Relaxed crystal structures

TbTiPH (P4/nmm), relaxed in r2SCAN:
{"group": "P4/nmm", "origin": 2, "cell": {"a": 3.798, "c": 8.354}, "sites": [["Tb", "2c", 0.25, 0.25, 0.3429], ["Ti", "2a", 0.75, 0.25, 0], ["P", "2c", 0.25, 0.25, 0.796], ["H", "2b", 0.75, 0.25, 0.5]]}
